Relaxed structures: Cu4In3Sn

One point defect at a time was put into Cu4In3Sn: Cu vacancy (next to 2 Cu, 3 In and 4 Sn); Sn vacancy; In-on-Sn antisite. The perfect cell has 32 atoms. Its lattice was held, and the atoms relaxed.

A neutral Cu vacancy (next to 2 Cu, 3 In and 4 Sn) in Cu4In3Sn (Pmm2), 32-atom cell, relaxed in r2SCAN:
{"group": "Fmm2", "cell": {"a": 8.202, "b": 14.103, "c": 19.494}, "sites": [["Cu", "4a", 0, 0, 0.5009], ["Cu", "8b", 0.25, 0.25, 0.4266], ["Cu", "8c", 0, 0.1246, 0.7497], ["Cu", "8c", 0, 0.126, 0.25], ["Cu", "8c", 0, 0.2495, 0.0014], ["Cu", "8d", 0.249, 0, 0.4272], ["Cu", "16e", 0.248, 0.1252, 0.1748], ["In", "4a", 0, 0, 0.14], ["In", "4a", 0, 0, 0.6412], ["In", "8b", 0.25, 0.25, 0.2873], ["In", "8c", 0, 0.1208, 0.8901], ["In", "8c", 0, 0.127, 0.3878], ["In", "8c", 0, 0.2477, 0.6407], ["In", "8d", 0.2495, 0, 0.2868], ["Sn", "16e", 0.2484, 0.1248, 0.0353]]}

A neutral Cu vacancy (next to 2 Cu, 3 In and 4 Sn) in Cu4In3Sn (Pmm2), 32-atom cell, relaxed in PBEsol:
{"group": "Fmm2", "cell": {"a": 8.143, "b": 13.932, "c": 19.483}, "sites": [["Cu", "4a", 0, 0, 0.5008], ["Cu", "8b", 0.25, 0.25, 0.4265], ["Cu", "8c", 0, 0.1246, 0.7499], ["Cu", "8c", 0, 0.1259, 0.25], ["Cu", "8c", 0, 0.2484, 0.5014], ["Cu", "8d", 0.2496, 0, 0.4268], ["Cu", "16e", 0.2483, 0.1254, 0.175], ["In", "4a", 0, 0, 0.1393], ["In", "4a", 0, 0, 0.6405], ["In", "8b", 0.25, 0.25, 0.2878], ["In", "8c", 0, 0.1214, 0.8901], ["In", "8c", 0, 0.1263, 0.3876], ["In", "8c", 0, 0.2476, 0.6402], ["In", "8d", 0.2496, 0, 0.287], ["Sn", "16e", 0.2453, 0.1238, 0.0357]]}

A neutral Sn vacancy in Cu4In3Sn (Pmm2), 32-atom cell, relaxed in r2SCAN:
{"group": "Fmm2", "cell": {"a": 8.202, "b": 14.103, "c": 19.494}, "sites": [["Cu", "4a", 0, 0, 0.057], ["Cu", "4a", 0, 0, 0.5498], ["Cu", "8b", 0.25, 0.25, 0.1217], ["Cu", "8c", 0, 0.1251, 0.802], ["Cu", "8c", 0, 0.1284, 0.3017], ["Cu", "8c", 0, 0.2427, 0.5495], ["Cu", "8d", 0.2492, 0, 0.6269], ["Cu", "16e", 0.244, 0.1316, 0.375], ["In", "8b", 0.25, 0.25, 0.2599], ["In", "8c", 0, 0.1243, 0.6614], ["In", "8c", 0, 0.1261, 0.1641], ["In", "8d", 0.243, 0, 0.7679], ["In", "16e", 0.2423, 0.1217, 0.0133], ["Sn", "4a", 0, 0, 0.41], ["Sn", "8c", 0, 0.2367, 0.9133]]}

A neutral Sn vacancy in Cu4In3Sn (Pmm2), 32-atom cell, relaxed in PBEsol:
{"group": "Fmm2", "cell": {"a": 8.143, "b": 13.932, "c": 19.483}, "sites": [["Cu", "4a", 0, 0, 0.0562], ["Cu", "4a", 0, 0, 0.5503], ["Cu", "8b", 0.25, 0.25, 0.1222], ["Cu", "8c", 0, 0.1239, 0.8023], ["Cu", "8c", 0, 0.1273, 0.3015], ["Cu", "8c", 0, 0.2418, 0.5494], ["Cu", "8d", 0.2492, 0, 0.6268], ["Cu", "16e", 0.2454, 0.1296, 0.3753], ["In", "8b", 0.25, 0.25, 0.2607], ["In", "8c", 0, 0.1244, 0.6621], ["In", "8c", 0, 0.1261, 0.1639], ["In", "8d", 0.2452, 0, 0.767], ["In", "16e", 0.2416, 0.1219, 0.0129], ["Sn", "4a", 0, 0, 0.4113], ["Sn", "8c", 0, 0.2393, 0.9127]]}

A neutral In-on-Sn antisite in Cu4In3Sn (Pmm2), 32-atom cell, relaxed in r2SCAN:
{"group": "Fmm2", "cell": {"a": 8.202, "b": 14.103, "c": 19.494}, "sites": [["Cu", "4a", 0, 0, 0.0517], ["Cu", "4a", 0, 0, 0.5504], ["Cu", "8b", 0.25, 0.25, 0.1238], ["Cu", "8c", 0, 0.1251, 0.8016], ["Cu", "8c", 0, 0.1261, 0.3015], ["Cu", "8c", 0, 0.2479, 0.5499], ["Cu", "8d", 0.2494, 0, 0.6254], ["Cu", "16e", 0.2487, 0.1267, 0.3758], ["In", "4a", 0, 0, 0.9124], ["In", "8b", 0.25, 0.25, 0.2618], ["In", "8c", 0, 0.1251, 0.6624], ["In", "8c", 0, 0.1255, 0.1621], ["In", "8d", 0.2496, 0, 0.7636], ["In", "16e", 0.2475, 0.1241, 0.0157], ["Sn", "4a", 0, 0, 0.4113], ["Sn", "8c", 0, 0.2478, 0.9115]]}

A neutral In-on-Sn antisite in Cu4In3Sn (Pmm2), 32-atom cell, relaxed in PBEsol:
{"group": "Fmm2", "cell": {"a": 8.143, "b": 13.932, "c": 19.483}, "sites": [["Cu", "4a", 0, 0, 0.0515], ["Cu", "4a", 0, 0, 0.5505], ["Cu", "8b", 0.25, 0.25, 0.1241], ["Cu", "8c", 0, 0.1248, 0.8014], ["Cu", "8c", 0, 0.1257, 0.3011], ["Cu", "8c", 0, 0.2481, 0.55], ["Cu", "8d", 0.2494, 0, 0.6254], ["Cu", "16e", 0.249, 0.126, 0.3758], ["In", "4a", 0, 0, 0.9127], ["In", "8b", 0.25, 0.25, 0.262], ["In", "8c", 0, 0.1251, 0.6626], ["In", "8c", 0, 0.1254, 0.1623], ["In", "8d", 0.2497, 0, 0.7633], ["In", "16e", 0.2479, 0.1242, 0.0153], ["Sn", "4a", 0, 0, 0.4118], ["Sn", "8c", 0, 0.2482, 0.9117]]}
